Relaxed structures from a DFT study of the hcp Ru(0001) / 3.5 C atoms per nm² / hcp Ru(0001) junction

They can include metastable forms and reference structures, such as a clean host or a free molecule. Learned potentials proposed many of the starting structures, and made any amorphous part.

The stack (2 C and 90 Ru atoms), relaxed in r2SCAN under constraints:
92
Lattice="8.1127 0 0 -4.0563 7.0258 0 0 0 33" pbc="T T F"
Ru 0 1.561 6.5
Ru 2.704 1.561 6.5
Ru 5.408 1.561 6.5
Ru -1.352 3.903 6.5
Ru 1.352 3.903 6.5
Ru 4.056 3.903 6.5
Ru -2.704 6.245 6.5
Ru 0 6.245 6.5
Ru 2.704 6.245 6.5
Ru 0 0 8.631
Ru 2.704 0 8.631
Ru 5.408 0 8.631
Ru -1.352 2.342 8.631
Ru 1.352 2.342 8.631
Ru 4.056 2.342 8.631
Ru -2.704 4.684 8.631
Ru 0 4.684 8.631
Ru 2.704 4.684 8.631
Ru 2.702 1.562 10.746
Ru -1.35 3.902 10.744
Ru 0 1.565 10.753
Ru 5.412 1.564 10.76
Ru 1.348 3.901 10.753
Ru 4.059 3.901 10.758
Ru -2.702 6.242 10.758
Ru -0.001 6.24 10.76
Ru 2.704 6.245 10.755
Ru -0.001 0.013 12.886
Ru 2.712 0.006 12.876
Ru 5.401 0.006 12.87
Ru -1.348 2.345 12.91
Ru 1.348 2.346 12.898
Ru 4.057 2.335 12.876
Ru -2.692 4.679 12.904
Ru 0.001 4.682 12.912
Ru 2.695 4.681 12.885
Ru -0.005 1.573 15.042
Ru 2.706 1.559 15.013
Ru 4.059 3.85 15.005
Ru -1.338 3.894 15.027
Ru 1.34 3.9 15.042
Ru -2.656 6.269 15.005
Ru 2.659 6.271 14.998
Ru 5.41 1.554 15.058
Ru 0.006 6.246 15.058
C 4.054 5.465 16.283
Ru 1.287 2.379 17.141
Ru 5.403 0.003 17.226
Ru 6.741 2.317 17.204
Ru 4.134 2.357 17.169
Ru 0.011 4.712 17.204
Ru -1.325 6.951 17.17
Ru -0.023 0.104 17.326
Ru -2.609 4.629 17.339
Ru 2.6 4.65 17.326
C 2.709 1.558 18.357
Ru 1.28 0.739 19.54
Ru 4.128 0.738 19.541
Ru 6.759 0.788 19.457
Ru -0.031 3.139 19.505
Ru 5.433 3.144 19.484
Ru 2.703 3.204 19.54
Ru -1.358 5.43 19.485
Ru 1.345 5.462 19.457
Ru 4.066 5.459 19.515
Ru -0.01 1.569 21.646
Ru 1.34 3.91 21.645
Ru 2.708 1.56 21.692
Ru 5.405 1.561 21.665
Ru -1.352 3.905 21.659
Ru 4.058 3.905 21.65
Ru -2.704 6.245 21.65
Ru 0 6.249 21.665
Ru 2.697 6.25 21.661
Ru 1.35 0.781 23.766
Ru 4.054 0.781 23.766
Ru 6.758 0.781 23.766
Ru -0.002 3.123 23.766
Ru 2.702 3.123 23.766
Ru 5.406 3.123 23.766
Ru -1.354 5.464 23.766
Ru 1.35 5.464 23.766
Ru 4.054 5.464 23.766
Ru -0.002 1.561 25.897
Ru 2.702 1.561 25.897
Ru 5.406 1.561 25.897
Ru -1.354 3.903 25.897
Ru 1.35 3.903 25.897
Ru 4.054 3.903 25.897
Ru -2.707 6.245 25.897
Ru -0.002 6.245 25.897
Ru 2.702 6.245 25.897

The stack (2 C and 90 Ru atoms), relaxed in r2SCAN under constraints:
92
Lattice="8.1127 0 0 -4.0563 7.0258 0 0 0 33" pbc="T T F"
Ru 0 1.561 6.5
Ru 2.704 1.561 6.5
Ru 5.408 1.561 6.5
Ru -1.352 3.903 6.5
Ru 1.352 3.903 6.5
Ru 4.056 3.903 6.5
Ru -2.704 6.245 6.5
Ru 0 6.245 6.5
Ru 2.704 6.245 6.5
Ru 0 0 8.631
Ru 2.704 0 8.631
Ru 5.408 0 8.631
Ru -1.352 2.342 8.631
Ru 1.352 2.342 8.631
Ru 4.056 2.342 8.631
Ru -2.704 4.684 8.631
Ru 0 4.684 8.631
Ru 2.704 4.684 8.631
Ru 5.409 1.55 10.745
Ru 0.011 1.556 10.731
Ru 2.695 1.556 10.732
Ru -1.343 3.909 10.745
Ru 4.048 3.909 10.745
Ru -2.704 6.257 10.731
Ru 1.353 3.905 10.759
Ru 0.003 6.244 10.759
Ru 2.703 6.244 10.759
Ru 0.017 0.009 12.921
Ru 2.69 0.009 12.921
Ru -1.28 2.302 12.87
Ru 1.354 2.324 12.922
Ru 3.988 2.302 12.87
Ru 0.013 4.69 12.907
Ru 2.694 4.69 12.906
Ru -2.703 4.765 12.87
Ru 1.354 7.014 12.906
C 5.41 3.123 14.022
Ru 1.354 3.865 15.034
Ru -0.029 6.263 15.032
Ru 2.738 6.263 15.032
Ru 0.031 1.543 15.102
Ru 2.678 1.544 15.102
Ru 5.411 1.492 15.145
Ru -1.29 3.938 15.146
Ru 3.998 3.938 15.146
Ru -2.702 6.278 15.101
C 1.355 5.464 16.365
Ru 0.049 0.026 17.316
Ru 2.662 0.026 17.316
Ru -1.31 2.318 17.279
Ru 1.355 2.288 17.316
Ru 4.021 2.318 17.279
Ru -2.701 4.727 17.279
Ru 5.412 0.11 17.42
Ru -0.094 4.626 17.421
Ru 2.804 4.627 17.421
Ru 1.356 0.779 19.505
Ru 4.055 0.784 19.501
Ru 6.769 0.783 19.501
Ru 0.003 3.114 19.501
Ru 2.709 3.114 19.501
Ru 5.412 3.122 19.508
Ru -1.354 5.466 19.501
Ru 1.356 5.463 19.539
Ru 4.066 5.466 19.501
Ru 0.005 0 21.638
Ru 2.709 0 21.638
Ru 5.413 0.004 21.636
Ru -1.349 2.343 21.619
Ru 1.357 2.341 21.638
Ru 4.063 2.343 21.619
Ru -2.7 4.682 21.619
Ru 0.002 4.682 21.636
Ru 2.712 4.682 21.636
Ru 1.357 0.78 23.752
Ru 4.062 0.78 23.752
Ru 6.766 0.78 23.752
Ru 0.005 3.122 23.752
Ru 2.71 3.122 23.752
Ru 5.414 3.122 23.752
Ru -1.347 5.464 23.752
Ru 1.357 5.464 23.752
Ru 4.062 5.464 23.752
Ru 0.005 0 25.883
Ru 2.71 0 25.883
Ru 5.414 0 25.883
Ru -1.347 2.342 25.883
Ru 1.357 2.342 25.883
Ru 4.062 2.342 25.883
Ru -2.699 4.684 25.883
Ru 0.005 4.684 25.883
Ru 2.71 4.684 25.883

The stack (2 C and 90 Ru atoms), relaxed in r2SCAN under constraints:
92
Lattice="8.1127 0 0 -4.0563 7.0258 0 0 0 33" pbc="T T F"
Ru 0 1.561 6.5
Ru 2.704 1.561 6.5
Ru 5.408 1.561 6.5
Ru -1.352 3.903 6.5
Ru 1.352 3.903 6.5
Ru 4.056 3.903 6.5
Ru -2.704 6.245 6.5
Ru 0 6.245 6.5
Ru 2.704 6.245 6.5
Ru 0 0 8.631
Ru 2.704 0 8.631
Ru 5.408 0 8.631
Ru -1.352 2.342 8.631
Ru 1.352 2.342 8.631
Ru 4.056 2.342 8.631
Ru -2.704 4.684 8.631
Ru 0 4.684 8.631
Ru 2.704 4.684 8.631
Ru 0.001 1.564 10.75
Ru 2.702 1.562 10.751
Ru 5.412 1.563 10.756
Ru -1.35 3.901 10.753
Ru 1.351 3.901 10.751
Ru 4.058 3.902 10.757
Ru -2.703 6.246 10.754
Ru 0.001 6.241 10.751
Ru 2.704 6.245 10.756
Ru -0.001 0.01 12.892
Ru 2.72 0.005 12.877
Ru 5.396 0.006 12.875
Ru -1.345 2.342 12.907
Ru 1.35 2.344 12.907
Ru 4.057 2.327 12.878
Ru -2.692 4.68 12.896
Ru 0.005 4.681 12.9
Ru 2.696 4.679 12.888
Ru 0.012 1.575 15.027
Ru 2.698 1.551 15.049
Ru 4.059 3.81 15.004
Ru -1.317 3.89 15.039
Ru 1.336 3.887 15.043
Ru -2.628 6.3 14.99
Ru 2.63 6.283 15.008
Ru 5.407 1.547 15.065
Ru 0.002 6.241 15.072
C 4.057 5.463 16.147
Ru 2.728 0.017 17.23
Ru -1.307 2.32 17.164
Ru 1.351 2.335 17.212
Ru 4.015 2.281 17.192
Ru -2.614 4.697 17.233
Ru 0.021 4.68 17.197
Ru 1.334 7.02 17.223
Ru 0.005 0.081 17.275
Ru 2.624 4.646 17.261
C 5.415 3.112 18.479
Ru 2.678 1.532 19.437
Ru 1.346 3.871 19.426
Ru -0.013 6.249 19.389
Ru 2.711 6.249 19.412
Ru 5.409 1.44 19.517
Ru 0.045 1.544 19.469
Ru 3.966 3.946 19.529
Ru -1.251 3.951 19.541
Ru -2.686 6.291 19.459
Ru 1.356 0.775 21.648
Ru 4.056 0.765 21.629
Ru 6.769 0.765 21.633
Ru 0.012 3.115 21.648
Ru 2.702 3.116 21.634
Ru -1.344 5.466 21.636
Ru 1.358 5.456 21.643
Ru 4.058 5.465 21.633
Ru 5.413 3.115 21.669
Ru 0.006 1.555 23.745
Ru 2.71 1.555 23.745
Ru 5.414 1.555 23.745
Ru -1.346 3.897 23.745
Ru 1.358 3.897 23.745
Ru 4.062 3.897 23.745
Ru -2.698 6.239 23.745
Ru 0.006 6.239 23.745
Ru 2.71 6.239 23.745
Ru 1.358 0.774 25.876
Ru 4.062 0.774 25.876
Ru 6.766 0.774 25.876
Ru 0.006 3.116 25.876
Ru 2.71 3.116 25.876
Ru 5.414 3.116 25.876
Ru -1.346 5.458 25.876
Ru 1.358 5.458 25.876
Ru 4.062 5.458 25.876

One of the parted halves (1 C and 45 Ru atoms), relaxed in r2SCAN with the first 18 atoms held:
46
Lattice="8.1127 0 0 -4.0563 7.0258 0 0 0 33" pbc="T T F"
Ru 0 1.561 6.5
Ru 2.704 1.561 6.5
Ru 5.408 1.561 6.5
Ru -1.352 3.903 6.5
Ru 1.352 3.903 6.5
Ru 4.056 3.903 6.5
Ru -2.704 6.245 6.5
Ru 0 6.245 6.5
Ru 2.704 6.245 6.5
Ru 0 0 8.631
Ru 2.704 0 8.631
Ru 5.408 0 8.631
Ru -1.352 2.342 8.631
Ru 1.352 2.342 8.631
Ru 4.056 2.342 8.631
Ru -2.704 4.684 8.631
Ru 0 4.684 8.631
Ru 2.704 4.684 8.631
Ru -1.353 3.9 10.742
Ru 1.353 3.9 10.742
Ru 0 6.243 10.742
Ru 0 1.563 10.767
Ru 2.7 1.556 10.764
Ru 5.413 1.556 10.764
Ru 4.056 3.905 10.764
Ru -2.702 6.242 10.767
Ru 2.702 6.242 10.767
Ru 0 0 12.905
Ru 1.355 2.343 12.915
Ru 4.056 2.34 12.873
Ru 6.757 2.343 12.914
Ru 0 4.684 12.909
Ru 2.704 4.68 12.913
Ru 5.408 4.681 12.913
Ru -1.349 7.025 12.914
Ru 1.349 7.025 12.914
Ru 2.627 1.514 15.025
Ru 5.486 1.514 15.025
Ru 0 1.571 14.969
Ru -1.3 3.931 14.952
Ru 1.3 3.931 14.952
Ru 4.056 3.991 15.025
Ru -2.693 6.237 14.968
Ru 0 6.185 14.953
Ru 2.693 6.236 14.968
C 4.056 2.342 15.996

One of the parted halves (1 C and 45 Ru atoms), relaxed in r2SCAN with the first 18 atoms held:
46
Lattice="8.1127 0 0 -4.0563 7.0258 0 0 0 33" pbc="T T F"
Ru -0.001 0.005 23.759
Ru 2.703 0.005 23.759
Ru 5.407 0.005 23.759
Ru -1.353 2.347 23.759
Ru 1.351 2.347 23.759
Ru 4.055 2.347 23.759
Ru -2.706 4.689 23.759
Ru -0.001 4.689 23.759
Ru 2.703 4.689 23.759
Ru 1.351 0.786 25.89
Ru 4.055 0.786 25.89
Ru 6.759 0.786 25.89
Ru -0.001 3.128 25.89
Ru 2.703 3.128 25.89
Ru 5.407 3.128 25.89
Ru -1.353 5.47 25.89
Ru 1.351 5.47 25.89
Ru 4.055 5.47 25.89
C -1.352 2.346 16.396
Ru 6.76 0.697 17.366
Ru 1.403 0.757 17.438
Ru 4.004 0.757 17.438
Ru 2.703 3.117 17.421
Ru 0.077 3.175 17.366
Ru 5.331 3.174 17.366
Ru -1.353 5.529 17.438
Ru 1.339 5.478 17.422
Ru 4.068 5.477 17.422
Ru 0 0.008 19.478
Ru 2.703 0.005 19.482
Ru 5.407 0.008 19.478
Ru -1.353 2.348 19.517
Ru 1.348 2.345 19.476
Ru 4.058 2.346 19.476
Ru -2.702 4.69 19.476
Ru -0.004 4.69 19.476
Ru 2.703 4.688 19.485
Ru 1.35 0.789 21.648
Ru 4.056 0.789 21.648
Ru 6.759 0.784 21.626
Ru 0.003 3.132 21.627
Ru 2.703 3.126 21.624
Ru 5.403 3.132 21.627
Ru -1.353 5.471 21.648
Ru 1.349 5.472 21.623
Ru 4.057 5.472 21.623

One of the parted halves (2 C and 45 Ru atoms), relaxed in r2SCAN with the first 18 atoms held:
47
Lattice="8.1127 0 0 -4.0563 7.0258 0 0 0 33" pbc="T T F"
Ru -0.001 0.005 23.759
Ru 2.703 0.005 23.759
Ru 5.407 0.005 23.759
Ru -1.353 2.347 23.759
Ru 1.351 2.347 23.759
Ru 4.055 2.347 23.759
Ru -2.706 4.689 23.759
Ru -0.001 4.689 23.759
Ru 2.703 4.689 23.759
Ru 1.351 0.786 25.89
Ru 4.055 0.786 25.89
Ru 6.759 0.786 25.89
Ru -0.001 3.128 25.89
Ru 2.703 3.128 25.89
Ru 5.407 3.128 25.89
Ru -1.353 5.47 25.89
Ru 1.351 5.47 25.89
Ru 4.055 5.47 25.89
C 2.704 0 16.357
C -1.352 2.341 16.384
Ru 6.759 0.686 17.355
Ru 1.315 0.804 17.387
Ru 4.091 0.805 17.387
Ru 0.08 3.175 17.356
Ru 2.703 3.181 17.432
Ru 5.325 3.175 17.357
Ru -1.354 5.425 17.388
Ru 1.4 5.44 17.433
Ru 4.005 5.44 17.433
Ru 2.702 0.006 19.472
Ru 5.412 0.003 19.477
Ru 8.106 0.002 19.477
Ru -1.354 2.347 19.538
Ru 1.348 2.352 19.475
Ru 4.056 2.352 19.476
Ru 0.001 4.685 19.476
Ru 2.702 4.686 19.483
Ru 5.403 4.686 19.476
Ru 1.349 0.787 21.645
Ru 4.056 0.787 21.645
Ru 6.759 0.777 21.625
Ru 0.006 3.133 21.625
Ru 2.703 3.121 21.646
Ru 5.399 3.133 21.625
Ru -1.354 5.47 21.644
Ru 1.344 5.474 21.646
Ru 4.061 5.474 21.646

One of the parted halves (2 C and 45 Ru atoms), relaxed in r2SCAN with the first 18 atoms held:
47
Lattice="8.1127 0 0 -4.0563 7.0258 0 0 0 33" pbc="T T F"
Ru 0 1.561 6.5
Ru 2.704 1.561 6.5
Ru 5.408 1.561 6.5
Ru -1.352 3.903 6.5
Ru 1.352 3.903 6.5
Ru 4.056 3.903 6.5
Ru -2.704 6.245 6.5
Ru 0 6.245 6.5
Ru 2.704 6.245 6.5
Ru 0 0 8.631
Ru 2.704 0 8.631
Ru 5.408 0 8.631
Ru -1.352 2.342 8.631
Ru 1.352 2.342 8.631
Ru 4.056 2.342 8.631
Ru -2.704 4.684 8.631
Ru 0 4.684 8.631
Ru 2.704 4.684 8.631
Ru 0 1.567 10.745
Ru -1.353 3.901 10.745
Ru 1.353 3.901 10.746
Ru -2.698 6.24 10.745
Ru 0 6.243 10.747
Ru 2.698 6.24 10.744
Ru 2.697 1.556 10.765
Ru 5.416 1.556 10.765
Ru 4.057 3.911 10.765
Ru 0 0.001 12.908
Ru 2.701 0.002 12.915
Ru 5.412 0.002 12.915
Ru 1.355 2.336 12.915
Ru 4.057 2.341 12.854
Ru 6.759 2.336 12.915
Ru 0 4.681 12.919
Ru 2.71 4.685 12.914
Ru 5.404 4.685 12.914
Ru 0.001 1.505 14.958
Ru 2.623 1.511 15.035
Ru 5.491 1.511 15.035
Ru -1.386 3.881 15.004
Ru 1.389 3.881 15.003
Ru 4.057 4 15.036
Ru -2.754 6.272 14.958
Ru 0.001 6.288 15.003
Ru 2.755 6.272 14.958
C 4.057 2.344 16.008
C 0.002 4.686 16.034

One of the parted halves (1 C and 45 Ru atoms), relaxed in r2SCAN with the first 18 atoms held:
46
Lattice="8.1127 0 0 -4.0563 7.0258 0 0 0 33" pbc="T T F"
Ru 0 1.561 6.5
Ru 2.704 1.561 6.5
Ru 5.408 1.561 6.5
Ru -1.352 3.903 6.5
Ru 1.352 3.903 6.5
Ru 4.056 3.903 6.5
Ru -2.704 6.245 6.5
Ru 0 6.245 6.5
Ru 2.704 6.245 6.5
Ru 0 0 8.631
Ru 2.704 0 8.631
Ru 5.408 0 8.631
Ru -1.352 2.342 8.631
Ru 1.352 2.342 8.631
Ru 4.056 2.342 8.631
Ru -2.704 4.684 8.631
Ru 0 4.684 8.631
Ru 2.704 4.684 8.631
Ru 0.001 1.558 10.742
Ru 5.408 1.559 10.742
Ru -1.352 3.901 10.742
Ru 2.704 1.564 10.764
Ru 1.35 3.901 10.767
Ru 4.059 3.901 10.767
Ru -2.709 6.24 10.763
Ru 0.005 6.24 10.763
Ru 2.704 6.247 10.766
Ru 0.003 0.002 12.914
Ru 5.405 0.002 12.914
Ru -1.352 2.343 12.909
Ru 1.352 2.339 12.913
Ru 4.057 2.339 12.912
Ru -2.701 4.683 12.914
Ru -0.003 4.683 12.914
Ru 2.704 4.684 12.905
Ru -1.352 7.024 12.873
Ru -0.052 1.59 14.952
Ru 5.461 1.59 14.952
Ru 2.704 1.65 15.024
Ru -1.352 3.844 14.953
Ru 1.341 3.895 14.968
Ru 4.068 3.895 14.968
Ru -2.782 6.198 15.024
Ru 0.078 6.198 15.024
Ru 2.704 6.256 14.969
C 2.705 0.001 15.994

One of the parted halves (1 C and 45 Ru atoms), relaxed in r2SCAN with the first 18 atoms held:
46
Lattice="8.1127 0 0 -4.0563 7.0258 0 0 0 33" pbc="T T F"
Ru -0.001 0.005 23.759
Ru 2.703 0.005 23.759
Ru 5.407 0.005 23.759
Ru -1.353 2.347 23.759
Ru 1.351 2.347 23.759
Ru 4.055 2.347 23.759
Ru -2.706 4.689 23.759
Ru -0.001 4.689 23.759
Ru 2.703 4.689 23.759
Ru 1.351 0.786 25.89
Ru 4.055 0.786 25.89
Ru 6.759 0.786 25.89
Ru -0.001 3.128 25.89
Ru 2.703 3.128 25.89
Ru 5.407 3.128 25.89
Ru -1.353 5.47 25.89
Ru 1.351 5.47 25.89
Ru 4.055 5.47 25.89
C -0.003 4.688 16.394
Ru 1.362 0.794 17.422
Ru 4.055 0.845 17.437
Ru 6.746 0.794 17.422
Ru -0.003 3.039 17.366
Ru 2.754 3.1 17.438
Ru 5.354 3.099 17.438
Ru -1.431 5.516 17.366
Ru 1.427 5.516 17.366
Ru 4.054 5.458 17.421
Ru -0.001 0.005 19.485
Ru 2.706 0.006 19.476
Ru 5.404 0.006 19.476
Ru -1.354 2.35 19.478
Ru 4.054 2.346 19.481
Ru 1.351 2.35 19.477
Ru -2.703 4.688 19.476
Ru -0.002 4.691 19.518
Ru 2.699 4.687 19.476
Ru 1.353 0.789 21.623
Ru 4.055 0.788 21.648
Ru 6.756 0.789 21.623
Ru -0.001 3.125 21.626
Ru 2.702 3.131 21.648
Ru 5.408 3.131 21.648
Ru -1.359 5.474 21.627
Ru 1.355 5.475 21.627
Ru 4.055 5.468 21.624

One of the parted halves (45 Ru atoms), relaxed in r2SCAN with the first 18 atoms held:
45
Lattice="8.1127 0 0 -4.0563 7.0258 0 0 0 33" pbc="T T F"
Ru 0 1.561 6.5
Ru 2.704 1.561 6.5
Ru 5.408 1.561 6.5
Ru -1.352 3.903 6.5
Ru 1.352 3.903 6.5
Ru 4.056 3.903 6.5
Ru -2.704 6.245 6.5
Ru 0 6.245 6.5
Ru 2.704 6.245 6.5
Ru 0 0 8.631
Ru 2.704 0 8.631
Ru 5.408 0 8.631
Ru -1.352 2.342 8.631
Ru 1.352 2.342 8.631
Ru 4.056 2.342 8.631
Ru -2.704 4.684 8.631
Ru 0 4.684 8.631
Ru 2.704 4.684 8.631
Ru 0 1.559 10.762
Ru 2.704 1.558 10.762
Ru 5.408 1.559 10.762
Ru -1.352 3.9 10.762
Ru 1.352 3.9 10.762
Ru 4.056 3.9 10.762
Ru -2.704 6.242 10.762
Ru 0 6.242 10.762
Ru 2.704 6.242 10.761
Ru 0 0 12.909
Ru 2.704 0 12.909
Ru 5.408 0 12.909
Ru -1.352 2.342 12.909
Ru 1.352 2.342 12.909
Ru 4.056 2.342 12.909
Ru -2.704 4.683 12.908
Ru 0 4.683 12.909
Ru 2.704 4.684 12.909
Ru 0 1.56 14.96
Ru 2.705 1.56 14.96
Ru 5.408 1.56 14.96
Ru -1.352 3.902 14.961
Ru 1.352 3.902 14.96
Ru 4.056 3.902 14.96
Ru -2.704 6.244 14.96
Ru 0 6.244 14.96
Ru 2.704 6.244 14.96

One of the parted halves (2 C and 45 Ru atoms), relaxed in r2SCAN with the first 18 atoms held:
47
Lattice="8.1127 0 0 -4.0563 7.0258 0 0 0 33" pbc="T T F"
Ru -0.001 0.005 23.759
Ru 2.703 0.005 23.759
Ru 5.407 0.005 23.759
Ru -1.353 2.347 23.759
Ru 1.351 2.347 23.759
Ru 4.055 2.347 23.759
Ru -2.706 4.689 23.759
Ru -0.001 4.689 23.759
Ru 2.703 4.689 23.759
Ru 1.351 0.786 25.89
Ru 4.055 0.786 25.89
Ru 6.759 0.786 25.89
Ru -0.001 3.128 25.89
Ru 2.703 3.128 25.89
Ru 5.407 3.128 25.89
Ru -1.353 5.47 25.89
Ru 1.351 5.47 25.89
Ru 4.055 5.47 25.89
C 4.055 2.345 16.357
C -0.002 4.686 16.384
Ru 4.055 0.743 17.388
Ru 1.301 0.759 17.433
Ru 6.809 0.759 17.433
Ru -0.002 3.031 17.354
Ru 2.667 3.149 17.387
Ru 5.443 3.15 17.387
Ru -1.436 5.52 17.356
Ru 1.433 5.52 17.356
Ru 4.055 5.525 17.432
Ru -0.002 0.005 19.483
Ru 2.7 0.003 19.476
Ru 5.41 0.003 19.476
Ru -1.348 2.346 19.476
Ru 1.345 2.346 19.476
Ru 4.055 2.35 19.472
Ru -2.704 4.695 19.476
Ru -0.002 4.69 19.537
Ru 2.701 4.695 19.476
Ru 1.357 0.791 21.646
Ru 4.055 0.788 21.644
Ru 6.753 0.791 21.646
Ru -0.001 3.12 21.625
Ru 2.702 3.13 21.645
Ru 5.408 3.13 21.645
Ru -1.361 5.475 21.626
Ru 1.358 5.475 21.625
Ru 4.055 5.464 21.645

One of the parted halves (2 C and 45 Ru atoms), relaxed in r2SCAN with the first 18 atoms held:
47
Lattice="8.1127 0 0 -4.0563 7.0258 0 0 0 33" pbc="T T F"
Ru 0 1.561 6.5
Ru 2.704 1.561 6.5
Ru 5.408 1.561 6.5
Ru -1.352 3.903 6.5
Ru 1.352 3.903 6.5
Ru 4.056 3.903 6.5
Ru -2.704 6.245 6.5
Ru 0 6.245 6.5
Ru 2.704 6.245 6.5
Ru 0 0 8.631
Ru 2.704 0 8.631
Ru 5.408 0 8.631
Ru -1.352 2.342 8.631
Ru 1.352 2.342 8.631
Ru 4.056 2.342 8.631
Ru -2.704 4.684 8.631
Ru 0 4.684 8.631
Ru 2.704 4.684 8.631
Ru -0.001 1.559 10.745
Ru 2.705 1.559 10.745
Ru -1.346 3.898 10.744
Ru 1.352 3.901 10.746
Ru 4.05 3.898 10.744
Ru -2.704 6.251 10.745
Ru 5.409 1.569 10.765
Ru -0.008 6.239 10.765
Ru 2.712 6.239 10.765
Ru 1.352 2.339 12.919
Ru 4.062 2.342 12.914
Ru 6.756 2.342 12.914
Ru -2.704 4.684 12.907
Ru -0.003 4.685 12.915
Ru 2.708 4.685 12.915
Ru -1.35 7.019 12.914
Ru 1.352 7.024 12.853
Ru 4.054 7.019 12.914
Ru -0.035 1.539 15.003
Ru 2.74 1.539 15.003
Ru 5.409 1.658 15.036
Ru -1.402 3.93 14.957
Ru 1.352 3.945 15.002
Ru 4.107 3.93 14.957
Ru -2.704 6.189 14.958
Ru -0.082 6.194 15.034
Ru 2.786 6.194 15.034
C 5.409 0.002 16.007
C 1.353 2.344 16.033

One of the parted halves (45 Ru atoms), relaxed in r2SCAN with the first 18 atoms held:
45
Lattice="8.1127 0 0 -4.0563 7.0258 0 0 0 33" pbc="T T F"
Ru -0.001 0.005 23.759
Ru 2.703 0.005 23.759
Ru 5.407 0.005 23.759
Ru -1.353 2.347 23.759
Ru 1.351 2.347 23.759
Ru 4.055 2.347 23.759
Ru -2.706 4.689 23.759
Ru -0.001 4.689 23.759
Ru 2.703 4.689 23.759
Ru 1.351 0.786 25.89
Ru 4.055 0.786 25.89
Ru 6.759 0.786 25.89
Ru -0.001 3.128 25.89
Ru 2.703 3.128 25.89
Ru 5.407 3.128 25.89
Ru -1.353 5.47 25.89
Ru 1.351 5.47 25.89
Ru 4.055 5.47 25.89
Ru 1.35 0.787 17.43
Ru 4.055 0.787 17.43
Ru 6.759 0.787 17.43
Ru -0.001 3.129 17.429
Ru 2.703 3.129 17.43
Ru 5.407 3.129 17.43
Ru -1.353 5.471 17.429
Ru 1.351 5.471 17.43
Ru 4.055 5.471 17.429
Ru -0.001 0.006 19.482
Ru 2.703 0.005 19.481
Ru 5.407 0.006 19.482
Ru -1.353 2.347 19.481
Ru 1.351 2.348 19.482
Ru 4.055 2.348 19.482
Ru -2.706 4.689 19.482
Ru -0.001 4.689 19.482
Ru 2.703 4.689 19.481
Ru 1.351 0.789 21.628
Ru 4.055 0.789 21.629
Ru 6.759 0.788 21.629
Ru -0.001 3.131 21.628
Ru 2.703 3.131 21.628
Ru 5.407 3.131 21.628
Ru -1.354 5.473 21.628
Ru 1.351 5.473 21.629
Ru 4.055 5.473 21.628
